Cubic K3MoO4 from first principles

This crystal was built from K3MoS4 (I-43m; itself a constructed crystal) by replacing S by O.

How was it computed?
We optimised the atoms and lattice with plane-wave r2SCAN in VASP, keeping the symmetry.

Computing times, on virtual CPUs of a shared Intel Xeon server
Method | k-points | One run
r2SCAN (VASP) | 7×7×7 | not given
r2SCAN (GPAW) | 7×7×7 | 4.5 min on 8 CPUs
v2-sregTM (VASP) | 7×7×7 | not given
PBEsol+DMFT (w2dynamics) | 6×6×6 | not given
One run is the wall time to compute the 8-atom cell from scratch, at fixed geometry with those k-points, plus any analysis of its bands, orbitals and charges, which differs between methods. DMFT's k-points and times are for primitive cells, which can have fewer atoms, and one run covers its bands and all the iterations of its loop.

A machine-learned potential finds that this structure, once disturbed, distorts and gains at least 65 meV per atom. r2SCAN often misses the gap of magnetic compounds like this one. The density of states is a broadened average over interpolated bands, and can be 20% or more from the value at the Fermi level itself. Bulk K3MoO4 was computed with parallel spins. At its relaxed geometry under PBEsol, the lower of two antiparallel starts ends within 15 meV per magnetic atom, so the true order is left open.

What does the calculation predict?
Property | r2SCAN
Formation energy (eV/atom) | −1.936
Spin moment per atom (μB) | 0.13
Volume per atom (Å³) | 18.23
Density of states at E_F (states/eV per atom) | 0.58

It has no band gap in r2SCAN, and the states at the Fermi level are mainly Mo d and O p. The hybrid HSE06 in the program VASP has no result, as it failed a test of convergence. Dynamical mean-field theory (PBEsol+DMFT in w2dynamics; U = 3.7 eV and J = 0.53 eV on Mo d; a static U of 8 eV on O p) describes the paramagnet at 600 K. Such results depend on U and J, and some true Mott insulators stay metals. The paramagnet is a bad metal, in which d electrons of Mo scatter too strongly to form quasiparticles, so it has no mass enhancement. It has unscreened d moments of up to 0.8 μB.

Where are the atoms?
The crystal is cubic (I-43m). Its primitive cell in JSON:
{"lattice_angstrom": [[-3.3161, 3.3161, 3.3161], [3.3161, -3.3161, 3.3161], [3.3161, 3.3161, -3.3161]], "species": ["O", "O", "O", "O", "K", "K", "K", "Mo"], "fractional": [[0.3214, 0.0, 0.0], [0.0, 0.3214, 0.0], [0.6786, 0.6786, 0.6786], [0.0, 0.0, 0.3214], [0.5, 0.5, 0.0], [0.5, 0.0, 0.5], [0.0, 0.5, 0.5], [0.0, 0.0, 0.0]]}